Relaxed surfaces of Al3Ga3O8 (Cm)

Miller indices refer to the conventional cell with roughly a = 9.8 Å, b = 5.7 Å, c = 11.4 Å, beta = 106.5°. A slab's termination, or an adsorbate's site, needn't be the most stable one. Unless it was free, the lattice is the bulk crystal's, which may come from another functional.

A (001) slab (6 Al, 6 Ga and 16 O atoms), relaxed in r2SCAN with the first 11 atoms held:
28
Lattice="5.6769 0 0 2.8349 4.9184 0 0 0 23.1833" pbc="T T F"
O 0.01 0.006 10.672
O 4.378 2.53 10.827
O 6.989 2.534 10.814
O 5.685 4.79 10.814
Ga 2.841 1.642 11.44
Al 5.685 3.285 12.018
Ga 0.014 0.008 12.602
O 5.724 1.782 13.113
O 6.989 4.038 13.124
O 4.402 4.069 13.113
O 2.812 1.625 13.302
Ga 0.013 0.008 6.955
Ga 2.848 1.646 7.65
O 1.356 0.783 8.644
O 4.339 0.784 8.644
O 2.846 3.368 8.644
O 5.681 3.283 8.775
Al 5.685 1.653 9.568
Al 4.271 4.101 9.568
Al 7.095 4.1 9.566
Al 2.83 0.001 14.428
Al 1.414 2.451 14.428
Ga 4.255 2.459 14.513
O 5.724 3.307 15.245
O 1.439 0.832 15.274
O 4.19 0.791 15.345
O 2.778 3.235 15.345
Ga 0.003 0.002 16.046

A (001) slab (6 Al, 6 Ga and 16 O atoms), relaxed in r2SCAN with the first 13 atoms held:
28
Lattice="5.6769 0 0 2.8349 4.9184 0 0 0 24.1426" pbc="T T F"
O 6.989 2.534 10.046
O 5.685 4.79 10.046
O 4.378 2.53 10.059
Ga 2.841 1.642 10.673
Al 5.685 3.285 11.25
Ga 0.014 0.008 11.834
O 5.724 1.782 12.345
O 4.402 4.069 12.345
O 6.989 4.038 12.356
O 2.812 1.625 12.534
Al 2.825 0.014 13.678
Al 1.423 2.44 13.678
Ga 4.237 2.448 13.775
Ga 2.848 1.646 7.432
O 1.358 0.785 7.895
O 4.338 0.785 7.895
O 2.846 3.366 7.895
O 5.681 3.283 8.004
Al 5.686 1.651 8.81
Al 4.27 4.102 8.81
Al 7.096 4.1 8.809
O 0.01 0.006 9.9
O 1.417 0.819 14.5
O 4.222 0.769 14.528
O 2.774 3.274 14.528
O 5.738 3.315 14.536
Ga 0.011 0.006 15.564
Ga 6.262 3.618 16.679
